Relaxed structures: I41/a CaZnF4(001) on Fm-3m MgS(100)

1 cell of CaZnF4(001) on 2 of MgS(100), with [010] along [001]; the film is strained by −1.1% and −1.1% in the plane and +1.1% along its normal. The learned potential PET-MAD placed the film on the substrate, for up to three pairs of terminations. DFT then relaxed up to 6 Å on each side of the interface, with the rest of the substrate held and the rest of the film rigid, and the same atoms of each slab alone.

The interface (7 Ca, 28 F, 14 Mg, 14 S and 7 Zn atoms), relaxed in r2SCAN+rVV10:
70
Lattice="3.6629 3.6629 0 -3.6629 3.6629 0 0 0 50.4" pbc="T T F"
S -1.833 5.491 7.257
S 1.83 5.491 7.257
Mg -0.003 3.662 7.44
Mg 3.66 3.662 7.44
Mg 1.831 1.831 9.868
S -0.001 3.66 9.948
Mg 1.831 5.494 9.868
S -0.001 7.323 9.948
Mg 0 0 12.512
S -1.831 1.832 12.512
S 1.831 1.831 12.512
Mg 0 3.663 12.512
S 0 0 15.102
Mg -1.831 1.831 15.102
Mg 1.831 1.831 15.102
S 0 3.663 15.102
Mg 0 0 17.692
S -1.831 1.831 17.692
S 1.831 1.831 17.692
Mg 0 3.663 17.692
Mg 1.823 1.836 20.296
S -0.006 3.666 20.288
Mg 1.83 5.49 20.307
S 0.001 7.323 20.277
Mg -3.652 3.664 22.824
S -1.808 1.818 22.866
Mg -0.012 3.663 22.858
S -1.798 5.512 22.986
F 0.114 3.599 24.816
F -3.433 3.726 24.753
Zn 0.988 1.831 25.334
Ca 1.046 5.497 25.71
F -1.14 5.772 26.458
F -0.527 1.702 26.64
F -2.435 3.397 27.333
F 0.833 4.075 27.437
Zn -0.79 3.55 28.322
Ca 2.861 3.598 28.329
F -1.101 5.193 29.3
F -0.543 1.967 29.371
F -2.909 3.343 30.077
F 1.31 3.787 30.077
Ca 1.034 1.733 31.091
Zn 1.034 5.397 31.093
F -1.019 2.009 32.108
F -0.578 5.116 32.105
F 1.254 3.286 32.841
F -2.85 3.84 32.836
Ca -0.798 3.564 33.853
Zn 2.866 3.564 33.853
F -1.077 1.512 34.867
F -0.52 5.617 34.868
F 0.754 3.343 35.601
F -2.353 3.787 35.6
Zn 1.034 1.734 36.617
Ca 1.034 5.396 36.615
F -0.578 1.453 37.628
F -1.019 5.672 37.631
F -2.428 3.271 38.386
F 0.832 3.851 38.379
Zn -0.797 3.572 39.354
Ca 2.863 3.567 39.411
F -0.476 1.962 40.337
F -1.135 5.178 40.337
F -2.924 3.335 41.236
F 1.307 3.801 41.227
Ca 1.024 1.736 42.093
Zn 1.025 5.398 42.3
F -0.946 1.876 43.124
F -0.669 5.263 43.123

The strained slab of I41/a CaZnF4(001) alone (7 Ca, 28 F and 7 Zn atoms), relaxed in r2SCAN+rVV10:
42
Lattice="3.6629 3.6629 0 -3.6629 3.6629 0 0 0 32" pbc="T T F"
F 0.877 3.418 6.73
F -2.514 3.701 6.727
Zn 1.018 1.728 7.56
Ca 1.019 5.391 7.761
F -0.581 1.446 8.628
F -1.043 5.675 8.623
F -2.423 3.232 9.518
F 0.796 3.887 9.519
Ca 2.851 3.563 10.446
Zn -0.813 3.56 10.499
F -0.522 1.935 11.475
F -1.106 5.188 11.468
F -2.921 3.339 12.226
F 1.298 3.783 12.225
Ca 1.022 1.729 13.24
Zn 1.022 5.393 13.242
F -1.031 2.004 14.257
F -0.59 5.112 14.254
F 1.241 3.282 14.99
F -2.862 3.836 14.985
Ca -0.81 3.56 16.002
Zn 2.854 3.56 16.002
F -1.09 1.508 17.016
F -0.532 5.613 17.017
F 0.742 3.339 17.75
F -2.365 3.783 17.749
Zn 1.022 1.73 18.765
Ca 1.022 5.392 18.764
F -0.59 1.449 19.777
F -1.031 5.667 19.78
F -2.44 3.267 20.535
F 0.819 3.847 20.528
Zn -0.81 3.568 21.503
Ca 2.851 3.563 21.56
F -0.488 1.958 22.486
F -1.147 5.174 22.486
F -2.937 3.33 23.385
F 1.295 3.797 23.376
Ca 1.012 1.732 24.242
Zn 1.013 5.394 24.449
F -0.958 1.872 25.273
F -0.682 5.258 25.272
